Relaxed structures: R-3m RbYS2(10-14) on P-4m2 Si3Ge(210) [diamond structure (310)]

4 cells of RbYS2(10-14) on 3 of Si3Ge(210), with [20-2-1] along [1-20]; the film is strained by +1.8% and −3.2% in the plane and +0.6% along its normal. The learned potential PET-MAD placed the film on the substrate, for up to three pairs of terminations. DFT then relaxed up to 6 Å on each side of the interface, with the rest of the substrate held and the rest of the film rigid, and the same atoms of each slab alone.

The interface (39 Ge, 18 H, 28 Rb, 56 S, 117 Si and 28 Y atoms), relaxed in r2SCAN+rVV10:
286
Lattice="0 8.6493 0 -16.4879 0 0 0 0 57.6" pbc="T T F"
H -14.009 3.709 6.785
H -8.513 3.709 6.785
H -3.017 3.709 6.785
H -12.462 5.462 7.217
H -6.966 5.462 7.217
H -1.47 5.462 7.217
H -15.946 6.645 7.671
H -10.45 6.645 7.671
H -4.954 6.645 7.671
H -15.439 2.549 7.755
H -9.943 2.549 7.755
H -4.447 2.549 7.755
H -11.563 0.759 7.866
H -6.067 0.759 7.866
H -0.571 0.759 7.866
Si -13.495 4.6 7.854
Si -7.999 4.6 7.854
Si -2.503 4.6 7.854
H -12.949 8.232 8.556
H -7.453 8.232 8.556
H -1.957 8.232 8.556
Ge -16.382 1.829 8.709
Ge -10.886 1.829 8.709
Ge -5.39 1.829 8.709
Si -15.097 6.06 8.75
Si -9.601 6.06 8.75
Si -4.105 6.06 8.75
Si -12.395 3.449 9.583
Si -6.899 3.449 9.583
Si -1.403 3.449 9.583
Si -13.799 7.753 9.678
Si -8.303 7.753 9.678
Si -2.807 7.753 9.678
Si -15.093 0.883 10.47
Si -9.597 0.883 10.47
Si -4.101 0.883 10.47
Ge -10.992 5.164 10.463
Ge -5.496 5.164 10.463
Ge 0 5.164 10.463
Si -13.739 2.6 11.323
Si -8.243 2.6 11.323
Si -2.747 2.6 11.323
Si -12.39 6.901 11.345
Si -6.894 6.901 11.345
Si -1.398 6.901 11.345
Ge -11.003 0.002 12.191
Ge -5.507 0.002 12.191
Ge -0.011 0.002 12.191
Si -15.077 4.33 12.196
Si -9.581 4.33 12.196
Si -4.085 4.33 12.196
Si -12.403 1.734 13.058
Si -6.907 1.734 13.058
Si -1.411 1.734 13.058
Si -13.736 6.053 13.071
Si -8.24 6.053 13.071
Si -2.745 6.053 13.071
Ge -10.992 3.46 13.925
Ge -5.496 3.46 13.925
Ge 0 3.46 13.925
Si -15.087 7.784 13.925
Si -9.591 7.784 13.925
Si -4.095 7.784 13.925
Si -13.74 0.865 14.79
Si -8.244 0.865 14.79
Si -2.748 0.865 14.79
Si -12.393 5.19 14.79
Si -6.897 5.19 14.79
Si -1.401 5.19 14.79
Si -15.087 2.595 15.655
Si -9.591 2.595 15.655
Si -4.095 2.595 15.655
Ge -10.992 6.919 15.655
Ge -5.496 6.919 15.655
Ge 0 6.919 15.655
Si -12.393 0 16.52
Si -6.897 0 16.52
Si -1.401 0 16.52
Si -13.74 4.325 16.52
Si -8.244 4.325 16.52
Si -2.748 4.325 16.52
Ge -10.992 1.73 17.385
Ge -5.496 1.73 17.385
Ge 0 1.73 17.385
Si -15.087 6.054 17.385
Si -9.591 6.054 17.385
Si -4.095 6.054 17.385
Si -12.393 3.46 18.25
Si -6.897 3.46 18.25
Si -1.401 3.46 18.25
Si -13.74 7.784 18.25
Si -8.244 7.784 18.25
Si -2.748 7.784 18.25
Si -15.087 0.865 19.115
Si -9.591 0.865 19.115
Si -4.095 0.865 19.115
Ge -10.992 5.19 19.115
Ge -5.496 5.19 19.115
Ge 0 5.19 19.115
Si -13.74 2.595 19.98
Si -8.244 2.595 19.98
Si -2.748 2.595 19.98
Si -12.393 6.919 19.98
Si -6.897 6.919 19.98
Si -1.401 6.919 19.98
Ge -10.992 0 20.844
Ge -5.496 0 20.844
Ge 0 0 20.844
Si -15.087 4.325 20.844
Si -9.591 4.325 20.844
Si -4.095 4.325 20.844
Si -12.393 1.73 21.709
Si -6.897 1.73 21.709
Si -1.401 1.73 21.709
Si -13.74 6.054 21.709
Si -8.244 6.054 21.709
Si -2.748 6.054 21.709
Ge -10.992 3.46 22.574
Ge -5.496 3.46 22.574
Ge 0 3.46 22.574
Si -15.087 7.784 22.574
Si -9.591 7.784 22.574
Si -4.095 7.784 22.574
Si -13.74 0.865 23.439
Si -8.244 0.865 23.439
Si -2.748 0.865 23.439
Si -12.393 5.19 23.439
Si -6.897 5.19 23.439
Si -1.401 5.19 23.439
Si -15.087 2.595 24.304
Si -9.591 2.595 24.304
Si -4.095 2.595 24.304
Ge -10.992 6.919 24.304
Ge -5.496 6.919 24.304
Ge 0 6.919 24.304
Si -6.875 0.003 25.132
Si -8.283 4.345 25.122
Si -2.787 4.348 25.111
Si -12.385 0.008 25.181
Si -1.348 0.02 25.162
Si -13.773 4.343 25.189
Ge -5.541 1.762 26.046
Si -9.618 6.043 26.045
Ge -16.481 1.779 26.113
Ge -11.052 1.795 26.11
Si -15.135 6.043 26.114
Si -4.101 6.051 26.054
Si -6.92 3.575 26.832
Si -1.447 3.571 26.825
Si -8.173 7.723 26.827
Si -2.64 7.717 26.86
Si -13.709 7.766 26.911
Si -12.486 3.57 27.012
Si -3.891 0.841 27.64
Si -9.34 0.878 27.666
Si -14.897 0.902 27.844
Ge -11.012 5.293 27.832
Ge -5.54 5.265 27.797
Ge -0.076 5.208 27.885
Si -2.882 2.754 28.481
Si -8.273 2.761 28.564
Si -7.05 6.892 28.738
Ge -5.798 0.225 28.793
Si -1.615 6.831 28.826
Si -12.507 6.941 28.783
Ge -11.222 0.262 28.863
Si -13.817 2.765 28.898
Ge -0.327 0.14 28.958
Si -4.579 3.978 29.579
Si -9.916 4.09 29.601
Si -15.774 3.905 29.79
Si -1.126 2.192 29.914
Si -6.33 2.307 29.852
Si -11.571 2.388 29.947
Rb -4.345 7.744 31.627
Rb -8.768 7.858 31.66
S -2.231 1.924 31.857
S -6.641 1.906 32.005
S -10.935 1.875 32.054
Rb -12.91 7.954 32.175
Rb -0.357 7.913 32.345
S -14.84 1.874 32.448
Y -8.787 3.859 32.438
Y -4.499 3.813 32.504
Y -0.248 3.748 32.621
Y -12.938 3.71 32.701
S -6.622 5.503 32.706
S -10.841 5.534 32.819
S -2.42 5.468 32.807
S -14.794 5.588 32.93
S -8.689 3.551 35.137
S -4.552 3.534 35.199
Rb -6.618 1.006 35.325
S -12.776 3.568 35.334
S -0.426 3.583 35.334
Rb -10.732 1.018 35.387
Rb -2.479 1.031 35.376
Y -10.732 5.436 35.521
Y -6.616 5.417 35.479
Y -2.483 5.412 35.521
Rb -14.853 1.068 35.555
Y -14.86 5.442 35.588
S -8.659 7.216 35.738
S -4.556 7.212 35.731
S -12.786 7.245 35.776
S -0.439 7.243 35.76
S -14.854 5.323 38.264
S -10.732 5.323 38.264
S -6.61 5.323 38.264
S -2.488 5.323 38.264
Rb -12.793 2.827 38.51
Rb -8.671 2.827 38.51
Rb -4.549 2.827 38.51
Rb -0.427 2.827 38.51
Y -12.793 7.151 38.51
Y -8.671 7.151 38.51
Y -4.549 7.151 38.51
Y -0.427 7.151 38.51
S -14.854 0.33 38.755
S -10.732 0.33 38.755
S -6.61 0.33 38.755
S -2.488 0.33 38.755
S -12.793 7.098 41.27
S -8.671 7.098 41.27
S -4.549 7.098 41.27
S -0.427 7.098 41.27
Y -14.854 0.276 41.516
Y -10.732 0.276 41.516
Y -6.61 0.276 41.516
Y -2.488 0.276 41.516
Rb -14.854 4.601 41.516
Rb -10.732 4.601 41.516
Rb -6.61 4.601 41.516
Rb -2.488 4.601 41.516
S -12.793 2.104 41.761
S -8.671 2.104 41.761
S -4.549 2.104 41.761
S -0.427 2.104 41.761
S -14.854 0.223 44.276
S -10.732 0.223 44.276
S -6.61 0.223 44.276
S -2.488 0.223 44.276
Y -12.793 2.051 44.522
Y -8.671 2.051 44.522
Y -4.549 2.051 44.522
Y -0.427 2.051 44.522
Rb -12.793 6.375 44.522
Rb -8.671 6.375 44.522
Rb -4.549 6.375 44.522
Rb -0.427 6.375 44.522
S -14.854 3.878 44.767
S -10.732 3.878 44.767
S -6.61 3.878 44.767
S -2.488 3.878 44.767
S -12.794 1.974 47.299
S -8.672 1.974 47.299
S -4.55 1.974 47.299
S -0.428 1.974 47.299
Y -14.856 3.768 47.537
Y -10.734 3.768 47.537
Y -6.612 3.768 47.537
Y -2.49 3.768 47.537
Rb -14.852 8.168 47.555
Rb -10.73 8.168 47.555
Rb -6.608 8.168 47.555
Rb -2.486 8.168 47.555
S -12.793 5.64 47.67
S -8.671 5.64 47.67
S -4.549 5.64 47.67
S -0.427 5.64 47.67
S -14.854 3.824 50.29
S -10.732 3.824 50.29
S -6.61 3.824 50.29
S -2.488 3.824 50.29
Y -12.795 5.703 50.303
Y -8.673 5.703 50.303
Y -4.551 5.703 50.303
Y -0.429 5.703 50.303
Rb -12.789 1.312 50.819
Rb -8.667 1.312 50.819
Rb -4.545 1.312 50.819
Rb -0.423 1.312 50.819
S -14.853 7.383 50.759
S -10.731 7.383 50.759
S -6.609 7.383 50.759
S -2.487 7.383 50.759

The strained slab of R-3m RbYS2(10-14) alone (28 Rb, 56 S and 28 Y atoms), relaxed in r2SCAN+rVV10:
112
Lattice="0 8.6493 0 -16.4879 0 0 0 0 32" pbc="T T F"
Rb -12.796 7.908 6.706
Rb -8.672 7.909 6.712
Rb -4.553 7.908 6.703
Rb -0.428 7.907 6.696
S -14.858 1.84 6.769
S -10.736 1.84 6.77
S -6.614 1.84 6.769
S -2.492 1.839 6.771
Y -12.797 3.524 7.223
Y -8.675 3.525 7.223
Y -4.552 3.524 7.224
Y -0.432 3.524 7.223
S -14.858 5.397 7.234
S -10.736 5.398 7.234
S -6.614 5.397 7.234
S -2.492 5.398 7.234
S -12.798 3.58 9.85
S -8.675 3.58 9.85
S -4.553 3.58 9.85
S -0.431 3.581 9.85
Rb -14.859 1.053 9.985
Rb -10.737 1.054 9.987
Rb -6.614 1.053 9.984
Rb -2.49 1.054 9.988
Y -14.859 5.449 9.991
Y -10.737 5.448 9.991
Y -6.615 5.448 9.991
Y -2.493 5.449 9.991
S -12.797 7.241 10.22
S -8.676 7.241 10.22
S -4.553 7.241 10.22
S -0.432 7.241 10.22
S -14.858 5.332 12.754
S -10.737 5.332 12.754
S -6.615 5.332 12.754
S -2.493 5.332 12.754
Rb -12.797 2.836 13
Rb -8.675 2.836 13
Rb -4.553 2.836 13
Rb -0.431 2.836 13
Y -12.798 7.16 12.999
Y -8.676 7.16 12.999
Y -4.554 7.16 12.999
Y -0.432 7.16 12.999
S -14.858 0.339 13.245
S -10.736 0.339 13.245
S -6.614 0.339 13.245
S -2.493 0.339 13.245
S -12.798 7.107 15.76
S -8.676 7.107 15.76
S -4.554 7.107 15.76
S -0.432 7.107 15.76
Y -14.858 0.285 16.005
Y -10.737 0.285 16.005
Y -6.615 0.285 16.005
Y -2.493 0.285 16.005
Rb -14.858 4.61 16.006
Rb -10.736 4.61 16.006
Rb -6.614 4.61 16.006
Rb -2.492 4.61 16.006
S -12.797 2.113 16.251
S -8.676 2.113 16.251
S -4.553 2.113 16.251
S -0.432 2.113 16.251
S -14.858 0.232 18.766
S -10.737 0.232 18.766
S -6.615 0.232 18.766
S -2.493 0.232 18.766
Y -12.798 2.06 19.011
Y -8.676 2.06 19.011
Y -4.554 2.06 19.011
Y -0.432 2.06 19.011
Rb -12.797 6.384 19.012
Rb -8.675 6.384 19.012
Rb -4.553 6.384 19.012
Rb -0.431 6.384 19.012
S -14.858 3.888 19.257
S -10.736 3.888 19.257
S -6.614 3.888 19.257
S -2.493 3.888 19.257
S -12.798 1.983 21.789
S -8.676 1.983 21.789
S -4.554 1.983 21.789
S -0.432 1.983 21.789
Y -14.86 3.777 22.027
Y -10.738 3.777 22.027
Y -6.616 3.777 22.027
Y -2.494 3.777 22.027
Rb -14.856 8.177 22.045
Rb -10.734 8.177 22.045
Rb -6.612 8.177 22.045
Rb -2.49 8.177 22.045
S -12.798 5.649 22.159
S -8.676 5.649 22.159
S -4.554 5.649 22.159
S -0.432 5.649 22.159
S -14.858 3.833 24.78
S -10.736 3.833 24.78
S -6.614 3.833 24.78
S -2.492 3.833 24.78
Y -12.8 5.713 24.793
Y -8.678 5.713 24.793
Y -4.556 5.713 24.793
Y -0.434 5.713 24.793
S -14.858 7.392 25.249
S -10.736 7.392 25.249
S -6.614 7.392 25.249
S -2.492 7.392 25.249
Rb -12.793 1.321 25.308
Rb -8.672 1.321 25.308
Rb -4.55 1.321 25.308
Rb -0.428 1.321 25.308
